Relaxed surfaces of NiFe2O4 (Imma)

Miller indices refer to the conventional cell with roughly a = 5.9 Å, b = 5.9 Å, c = 8.3 Å. A slab's termination, or an adsorbate's site, needn't be the most stable one. Unless it was free, the lattice is the bulk crystal's, which may come from another functional.

A (110) slab with H added as an adsorbate (16 Fe, 1 H, 8 Ni and 32 O atoms, net moment 15 μB), relaxed in r2SCAN+U with the first 15 atoms held:
57
Lattice="8.333 0 0 0 8.368 0 0 0 22.5079" pbc="T T F"
Fe 3.79 1.657 6.736
O 8.179 0.061 6.826
O 6.074 1.931 6.759
O 3.982 4.044 6.759
O 4.266 8.266 6.792
Ni 8.248 2.037 6.906
O 2.017 2.146 6.885
O 0.131 3.957 6.933
O 2.128 6.142 6.855
Ni 4.098 6.195 6.921
Fe 1.968 4.264 6.983
O 6.059 6.402 6.983
Fe 6.304 8.304 6.967
Fe 5.369 3.332 7.796
Fe 1.001 7.298 7.794
O 4.079 2.018 8.742
O 2.093 0.031 8.941
O 4.225 6.258 8.939
Fe 6.268 6.269 8.903
Fe 1.995 2.018 8.957
O 0.028 2.114 8.955
O 2.03 4.06 8.957
Ni 0.004 4.186 8.957
O 8.257 6.237 8.978
Ni 4.151 8.284 8.98
O 6.2 8.295 8.951
O 6.317 4.265 9.084
Fe 7.28 1.03 10.022
Fe 3.113 5.195 9.987
O 2.156 1.983 10.919
O 4.096 0.007 11.033
Ni 4.162 2.056 11.047
O 6.187 2.173 11.046
O 6.261 6.211 11.029
O 2.017 6.301 11.012
Ni 8.316 6.344 11.004
Fe 2.113 8.279 11.047
O 0.079 -0.001 11.095
O 4.198 4.12 11.076
Fe 6.158 4.22 11.06
O 8.223 4.236 11.244
Fe 1.126 2.909 12.135
Fe 5.174 7.292 12.198
Fe 6.126 1.988 13.019
Fe 2.149 6.31 13.024
O 1.951 0.035 13.137
Ni 8.237 0.114 13.097
O 4.263 2.273 13.112
O 6.229 4.115 13.124
Ni 4.091 4.206 13.104
O 6.264 0.101 13.154
O 8.121 2.152 13.213
O 4.026 6.176 13.185
O 0.127 6.455 13.172
O 1.757 4.277 13.273
Fe 8.006 4.68 13.259
H 2.591 0.651 13.527

A (110) slab with H added as an adsorbate (16 Fe, 1 H, 8 Ni and 32 O atoms, net moment 17 μB), relaxed in r2SCAN+U with the first 15 atoms held:
57
Lattice="8.333 0 0 0 8.368 0 0 0 22.5079" pbc="T T F"
Fe 3.79 1.657 6.736
O 8.179 0.061 6.826
O 6.074 1.931 6.759
O 3.982 4.044 6.759
O 4.266 8.266 6.792
Ni 8.248 2.037 6.906
O 2.017 2.146 6.885
O 0.131 3.957 6.933
O 2.128 6.142 6.855
Ni 4.098 6.195 6.921
Fe 1.968 4.264 6.983
O 6.059 6.402 6.983
Fe 6.304 8.304 6.967
Fe 5.369 3.332 7.796
Fe 1.001 7.298 7.794
O 4.077 2.018 8.743
Fe 1.976 2.02 8.935
O 0.018 2.108 8.94
O 4.231 6.26 8.932
Fe 6.279 6.262 8.91
O 6.194 8.285 8.946
O 2.085 0.035 8.964
O 2.036 4.067 8.961
Ni 0.003 4.182 8.963
O 8.263 6.235 8.983
Ni 4.144 8.279 8.973
O 6.315 4.257 9.087
Fe 7.277 1.022 10.011
Fe 3.124 5.21 9.983
O 2.117 2.004 10.908
O 4.097 0.006 11.004
Ni 4.145 2.057 10.98
O 4.213 4.113 11.037
O 2.048 6.322 11.048
Ni 8.33 6.309 11.028
O 6.199 2.141 11.069
Fe 6.179 4.188 11.072
O 6.264 6.185 11.057
O 0.059 8.348 11.064
Fe 2.108 8.362 11.114
O 8.235 4.204 11.19
Fe 1.211 3.126 12.091
Fe 5.177 7.31 12.195
Fe 5.932 1.93 13.026
O 4.124 2.208 13.024
Fe 2.173 6.304 13.027
O 1.925 8.214 13.023
Ni 4.064 4.18 13.076
Ni 8.277 8.342 13.064
O 6.301 0.098 13.174
O 6.125 3.908 13.155
O 2.027 4.328 13.22
O 4.063 6.18 13.176
O 0.161 6.359 13.197
O 0.03 2.136 13.382
Fe 7.799 4.682 13.364
H 0.524 2.104 14.213

A (110) slab with H added as an adsorbate (16 Fe, 1 H, 8 Ni and 32 O atoms, net moment 15 μB), relaxed in r2SCAN+U with the first 15 atoms held:
57
Lattice="8.333 0 0 0 8.368 0 0 0 22.5079" pbc="T T F"
Fe 3.79 1.657 6.736
O 8.179 0.061 6.826
O 6.074 1.931 6.759
O 3.982 4.044 6.759
O 4.266 8.266 6.792
Ni 8.248 2.037 6.906
O 2.017 2.146 6.885
O 0.131 3.957 6.933
O 2.128 6.142 6.855
Ni 4.098 6.195 6.921
Fe 1.968 4.264 6.983
O 6.059 6.402 6.983
Fe 6.304 8.304 6.967
Fe 5.369 3.332 7.796
Fe 1.001 7.298 7.794
O 4.078 2.019 8.746
Fe 1.979 2.022 8.938
O 0.021 2.116 8.938
O 4.233 6.256 8.935
Fe 6.281 6.261 8.906
O 6.189 8.282 8.945
O 2.094 0.037 8.961
O 2.038 4.067 8.963
Ni 0.005 4.181 8.96
O 8.263 6.227 8.976
Ni 4.145 8.279 8.977
O 6.315 4.254 9.089
Fe 7.28 1.021 10.003
Fe 3.131 5.204 9.986
O 2.114 2.009 10.919
O 4.092 0.002 11.017
Ni 4.143 2.05 10.992
O 4.215 4.107 11.048
Ni 0.001 6.315 11.019
O 2.054 6.316 11.048
O 0.081 8.333 10.992
O 6.201 2.133 11.073
Fe 6.179 4.175 11.067
O 6.266 6.178 11.063
Fe 2.087 8.362 11.103
O 8.227 4.205 11.206
Fe 1.188 3.117 12.103
Fe 5.19 7.308 12.19
Fe 5.951 1.91 13.028
O 4.139 2.194 13.035
Fe 2.186 6.3 13.019
O 1.894 8.204 13.029
Ni 4.063 4.165 13.083
Ni 8.302 8.33 13.13
O 6.344 0.084 13.18
O 6.128 3.89 13.172
O 2.014 4.327 13.224
O 4.074 6.175 13.174
O 0.157 6.401 13.178
O 0.033 2.042 13.36
Fe 7.75 4.749 13.358
H 0.485 2.078 14.213

A (110) slab with H added as an adsorbate (16 Fe, 1 H, 8 Ni and 32 O atoms, net moment 17 μB), relaxed in r2SCAN+U with the first 15 atoms held:
57
Lattice="8.333 0 0 0 8.368 0 0 0 22.5079" pbc="T T F"
Fe 3.79 1.657 6.736
O 8.179 0.061 6.826
O 6.074 1.931 6.759
O 3.982 4.044 6.759
O 4.266 8.266 6.792
Ni 8.248 2.037 6.906
O 2.017 2.146 6.885
O 0.131 3.957 6.933
O 2.128 6.142 6.855
Ni 4.098 6.195 6.921
Fe 1.968 4.264 6.983
O 6.059 6.402 6.983
Fe 6.304 8.304 6.967
Fe 5.369 3.332 7.796
Fe 1.001 7.298 7.794
O 4.078 2.02 8.751
O 0.021 2.1 8.937
O 4.244 6.253 8.947
Fe 6.285 6.26 8.894
O 6.197 8.269 8.949
O 2.085 0.047 8.967
Fe 1.98 2.039 8.982
O 2.047 4.072 8.958
Ni 0.011 4.179 8.965
O 8.26 6.24 8.98
Ni 4.141 8.277 8.961
O 6.314 4.269 9.069
Fe 7.305 0.991 10.001
Fe 3.138 5.19 9.999
O 4.097 0.027 10.981
O 2.091 2.038 10.972
Ni 4.15 2.054 10.965
O 6.197 2.109 11.041
O 4.236 4.078 11.031
Fe 6.223 4.137 11.032
Ni 0.034 6.29 11.023
O 2.073 6.321 11.049
Fe 2.101 0.005 11.108
O 8.218 4.224 11.105
O 0.077 8.313 11.058
O 6.291 6.159 11.17
Fe 1.032 3.132 12.182
Fe 5.139 7.342 12.183
Fe 6.314 1.923 13.002
Ni 4.032 4.146 13.046
Fe 2.178 6.255 13.027
O 2.057 8.234 13.025
Ni 0.043 0.06 13.075
O 4.235 2.112 13.06
O 6.032 3.919 13.132
O 6.302 0.051 13.184
O 8.197 2.05 13.165
O 2.08 4.313 13.153
O 4.092 6.166 13.191
O 0.196 6.449 13.222
H 3.591 1.452 13.369
Fe 7.062 5.419 13.364

A (110) slab with H added as an adsorbate (16 Fe, 1 H, 8 Ni and 32 O atoms, net moment 17 μB), relaxed in r2SCAN+U with the first 15 atoms held:
57
Lattice="8.333 0 0 0 8.368 0 0 0 22.5079" pbc="T T F"
Fe 3.79 1.657 6.736
O 8.179 0.061 6.826
O 6.074 1.931 6.759
O 3.982 4.044 6.759
O 4.266 8.266 6.792
Ni 8.248 2.037 6.906
O 2.017 2.146 6.885
O 0.131 3.957 6.933
O 2.128 6.142 6.855
Ni 4.098 6.195 6.921
Fe 1.968 4.264 6.983
O 6.059 6.402 6.983
Fe 6.304 8.304 6.967
Fe 5.369 3.332 7.796
Fe 1.001 7.298 7.794
O 4.076 2.021 8.75
O 0.025 2.111 8.943
O 4.228 6.251 8.939
Fe 6.279 6.263 8.903
O 6.195 8.282 8.943
O 2.085 0.045 8.966
Fe 1.982 2.035 8.966
O 2.037 4.07 8.963
Ni 0.005 4.185 8.963
O 8.264 6.238 8.983
Ni 4.143 8.276 8.966
O 6.316 4.262 9.076
Fe 7.297 1.004 10
Fe 3.128 5.195 9.998
O 4.102 0.017 10.993
O 2.111 2.023 10.956
Ni 4.156 2.052 10.963
O 6.193 2.131 11.03
Fe 6.188 4.191 11.049
O 6.264 6.188 11.049
Ni 0.005 6.311 11.029
O 2.057 6.323 11.047
O 4.215 4.085 11.051
O 0.071 8.332 11.064
Fe 2.104 8.364 11.097
O 8.204 4.24 11.197
Fe 1.08 3.082 12.171
Fe 5.175 7.305 12.172
Fe 6.299 1.913 12.977
Fe 2.19 6.281 13.021
O 2.032 8.245 13.021
Ni 0.019 0.038 13.086
O 4.23 2.126 13.063
O 6.067 3.906 13.131
Ni 4.047 4.162 13.074
O 6.305 0.053 13.158
O 8.199 2.073 13.189
O 2.058 4.304 13.184
O 4.083 6.165 13.166
O 0.212 6.409 13.223
H 3.596 1.463 13.381
Fe 7.642 4.845 13.397

A (110) slab with H added as an adsorbate (16 Fe, 1 H, 8 Ni and 32 O atoms, net moment 17 μB), relaxed in r2SCAN+U with the first 15 atoms held:
57
Lattice="8.333 0 0 0 8.368 0 0 0 22.5079" pbc="T T F"
Fe 3.79 1.657 6.736
O 8.179 0.061 6.826
O 6.074 1.931 6.759
O 3.982 4.044 6.759
O 4.266 8.266 6.792
Ni 8.248 2.037 6.906
O 2.017 2.146 6.885
O 0.131 3.957 6.933
O 2.128 6.142 6.855
Ni 4.098 6.195 6.921
Fe 1.968 4.264 6.983
O 6.059 6.402 6.983
Fe 6.304 8.304 6.967
Fe 5.369 3.332 7.796
Fe 1.001 7.298 7.794
O 4.069 2.017 8.74
O 0.03 2.091 8.939
O 4.243 6.261 8.948
Fe 6.285 6.254 8.9
O 2.092 0.043 8.964
Fe 1.993 2.073 8.982
O 2.051 4.081 8.962
Ni 0.009 4.176 8.967
O 8.266 6.242 8.98
Ni 4.161 8.287 8.958
O 6.208 8.272 8.953
O 6.315 4.269 9.07
Fe 7.308 0.996 10.018
Fe 3.151 5.19 10.006
O 4.077 0.011 10.983
O 2.073 2.012 10.974
Ni 4.143 2.047 11.038
O 6.197 2.107 11.036
O 4.242 4.086 11.027
Ni 0.036 6.282 11.018
Fe 2.094 8.356 10.986
Fe 6.235 4.125 11.057
O 8.233 4.223 11.085
O 6.299 6.17 11.15
O 2.076 6.324 11.068
O 0.101 8.308 11.071
Fe 0.983 3.089 12.19
Fe 5.127 7.324 12.176
Fe 6.169 1.912 13.031
Fe 2.179 6.135 13.03
Ni 0.006 0.103 13.083
O 4.283 2.108 13.072
O 6.088 4.01 13.105
Ni 4.075 4.084 13.059
O 2.083 4.252 13.142
O 2.073 8.309 13.057
O 8.13 2.049 13.177
O 4.062 6.165 13.2
O 0.258 6.494 13.246
O 6.312 8.365 13.169
H 2.744 0.588 13.352
Fe 7.046 5.534 13.374

A (110) slab with H added as an adsorbate (16 Fe, 1 H, 8 Ni and 32 O atoms, net moment 17 μB), relaxed in r2SCAN+U with the first 15 atoms held:
57
Lattice="8.333 0 0 0 8.368 0 0 0 22.5079" pbc="T T F"
Fe 3.79 1.657 6.736
O 8.179 0.061 6.826
O 6.074 1.931 6.759
O 3.982 4.044 6.759
O 4.266 8.266 6.792
Ni 8.248 2.037 6.906
O 2.017 2.146 6.885
O 0.131 3.957 6.933
O 2.128 6.142 6.855
Ni 4.098 6.195 6.921
Fe 1.968 4.264 6.983
O 6.059 6.402 6.983
Fe 6.304 8.304 6.967
Fe 5.369 3.332 7.796
Fe 1.001 7.298 7.794
O 4.068 2.018 8.74
O 0.033 2.105 8.945
O 4.229 6.259 8.938
Fe 6.281 6.258 8.908
O 6.207 8.285 8.948
O 2.093 0.04 8.961
Fe 1.994 2.067 8.967
O 2.039 4.078 8.966
Ni 0.004 4.183 8.97
O 8.271 6.24 8.985
Ni 4.163 8.284 8.965
O 6.319 4.261 9.074
Fe 7.299 1.01 10.017
Fe 3.14 5.196 10
O 2.097 1.997 10.958
Ni 4.149 2.043 11.036
O 6.191 2.132 11.024
O 4.215 4.096 11.047
O 6.273 6.188 11.038
Ni 0.006 6.312 11.026
Fe 2.103 8.346 10.978
O 4.085 8.363 10.998
Fe 6.19 4.175 11.065
O 2.06 6.325 11.062
O 0.1 8.332 11.075
O 8.22 4.239 11.198
Fe 1.043 3.028 12.187
Fe 5.175 7.284 12.173
Fe 6.14 1.91 13.006
Fe 2.205 6.16 13.019
O 6.313 0.022 13.132
Ni 8.316 0.077 13.093
O 4.254 2.124 13.07
O 6.11 3.971 13.116
Ni 4.078 4.096 13.089
O 2.053 8.298 13.055
O 8.142 2.066 13.203
O 2.046 4.257 13.186
O 4.068 6.157 13.181
O 0.278 6.451 13.236
H 2.723 0.57 13.362
Fe 7.692 4.867 13.382

A (110) slab with H added as an adsorbate (16 Fe, 1 H, 8 Ni and 32 O atoms, net moment 17 μB), relaxed in r2SCAN+U with the first 15 atoms held:
57
Lattice="8.333 0 0 0 8.368 0 0 0 22.5079" pbc="T T F"
Fe 3.79 1.657 6.736
O 8.179 0.061 6.826
O 6.074 1.931 6.759
O 3.982 4.044 6.759
O 4.266 8.266 6.792
Ni 8.248 2.037 6.906
O 2.017 2.146 6.885
O 0.131 3.957 6.933
O 2.128 6.142 6.855
Ni 4.098 6.195 6.921
Fe 1.968 4.264 6.983
O 6.059 6.402 6.983
Fe 6.304 8.304 6.967
Fe 5.369 3.332 7.796
Fe 1.001 7.298 7.794
O 4.078 2.019 8.749
O 0.026 2.109 8.941
O 4.228 6.25 8.938
Fe 6.281 6.261 8.903
O 6.196 8.281 8.942
O 2.087 0.042 8.964
Fe 1.983 2.033 8.962
O 2.038 4.069 8.962
Ni 0.006 4.184 8.967
O 8.264 6.238 8.982
Ni 4.144 8.274 8.966
O 6.316 4.261 9.077
Fe 7.297 1.004 9.998
Fe 3.127 5.195 9.997
O 2.117 2.018 10.948
O 4.105 0.015 10.994
Ni 4.161 2.05 10.961
O 6.195 2.133 11.027
O 4.215 4.084 11.049
O 6.264 6.189 11.045
Ni 0.004 6.311 11.03
O 2.056 6.323 11.044
Fe 6.187 4.195 11.055
O 0.072 8.333 11.063
Fe 2.106 8.361 11.093
O 8.212 4.234 11.187
Fe 1.09 3.073 12.159
Fe 5.179 7.303 12.174
Fe 6.296 1.919 12.974
Fe 2.183 6.285 13.019
O 2.026 8.247 13.019
Ni 0.016 0.037 13.083
O 4.232 2.131 13.062
O 6.074 3.917 13.125
Ni 4.047 4.168 13.072
O 6.305 0.06 13.154
O 8.199 2.087 13.19
O 2.051 4.303 13.184
O 4.076 6.167 13.163
O 0.203 6.4 13.216
H 3.599 1.467 13.38
Fe 7.701 4.787 13.381

A (110) slab with H added as an adsorbate (16 Fe, 1 H, 8 Ni and 32 O atoms, net moment 17 μB), relaxed in r2SCAN+U with the first 15 atoms held:
57
Lattice="8.333 0 0 0 8.368 0 0 0 22.5079" pbc="T T F"
Fe 3.79 1.657 6.736
O 8.179 0.061 6.826
O 6.074 1.931 6.759
O 3.982 4.044 6.759
O 4.266 8.266 6.792
Ni 8.248 2.037 6.906
O 2.017 2.146 6.885
O 0.131 3.957 6.933
O 2.128 6.142 6.855
Ni 4.098 6.195 6.921
Fe 1.968 4.264 6.983
O 6.059 6.402 6.983
Fe 6.304 8.304 6.967
Fe 5.369 3.332 7.796
Fe 1.001 7.298 7.794
O 4.078 2.02 8.749
O 0.021 2.094 8.935
O 4.247 6.254 8.948
Fe 6.287 6.257 8.888
O 2.084 0.046 8.966
Fe 1.979 2.039 8.983
O 2.05 4.07 8.956
Ni 0.012 4.177 8.963
O 8.258 6.241 8.981
Ni 4.139 8.278 8.957
O 6.195 8.267 8.951
O 6.312 4.27 9.071
Fe 7.304 0.989 10.003
Fe 3.143 5.186 9.998
O 4.087 0.036 10.972
O 2.088 2.037 10.973
Ni 4.149 2.059 10.964
O 6.2 2.106 11.048
O 4.245 4.077 11.03
Fe 6.24 4.135 11.041
Ni 0.035 6.278 11.028
Fe 2.092 0.003 11.106
O 8.227 4.215 11.079
O 2.078 6.317 11.051
O 0.074 8.307 11.057
O 6.289 6.16 11.188
Fe 1.026 3.137 12.178
Fe 5.12 7.362 12.171
Fe 6.324 1.931 13.009
Ni 4.043 4.144 13.041
Fe 2.168 6.244 13.03
O 2.054 8.217 13.024
Ni 0.043 0.048 13.073
O 4.245 2.112 13.059
O 6.05 3.936 13.129
O 2.089 4.309 13.146
O 6.3 0.043 13.191
O 8.204 2.04 13.16
O 4.106 6.166 13.198
O 0.173 6.428 13.212
H 3.601 1.458 13.378
Fe 6.916 5.559 13.361

A (110) slab (16 Fe, 8 Ni and 32 O atoms, net moment 16 μB), relaxed in r2SCAN+U with the first 15 atoms held:
56
Lattice="8.333 0 0 0 8.368 0 0 0 22.5079" pbc="T T F"
Fe 3.79 1.657 6.736
O 8.179 0.061 6.826
O 6.074 1.931 6.759
O 3.982 4.044 6.759
O 4.266 8.266 6.792
Ni 8.248 2.037 6.906
O 2.017 2.146 6.885
O 0.131 3.957 6.933
O 2.128 6.142 6.855
Ni 4.098 6.195 6.921
Fe 1.968 4.264 6.983
O 6.059 6.402 6.983
Fe 6.304 8.304 6.967
Fe 5.369 3.332 7.796
Fe 1.001 7.298 7.794
O 4.076 2.016 8.738
Fe 1.993 2.02 8.94
O 0.033 2.115 8.947
O 4.22 6.256 8.936
Fe 6.273 6.269 8.907
O 6.195 8.293 8.943
O 2.087 0.028 8.965
O 2.032 4.061 8.962
Ni 0.007 4.183 8.963
O 8.263 6.232 8.983
Ni 4.147 8.28 8.978
O 6.322 4.264 9.079
Fe 7.276 1.032 10.008
Fe 3.111 5.204 9.988
O 2.159 1.967 10.918
O 4.098 0 11.016
Ni 4.176 2.05 11.036
O 6.199 2.173 11.036
O 6.251 6.206 11.027
Ni 8.309 6.322 11.022
O 4.196 4.12 11.051
Fe 6.157 4.214 11.055
O 2.026 6.309 11.053
O 0.053 8.35 11.061
Fe 2.108 8.329 11.092
O 8.241 4.217 11.257
Fe 1.199 2.906 12.184
Fe 5.17 7.301 12.204
Fe 6.133 1.971 13.016
Fe 2.135 6.297 13.03
O 1.889 8.2 13.016
Ni 8.263 0.043 13.075
O 6.293 0.093 13.14
O 4.298 2.281 13.065
O 6.181 4.104 13.103
Ni 4.077 4.198 13.088
O 8.146 2.217 13.243
O 1.887 4.303 13.241
O 4.011 6.173 13.17
O 0.088 6.333 13.199
Fe 7.957 4.571 13.271
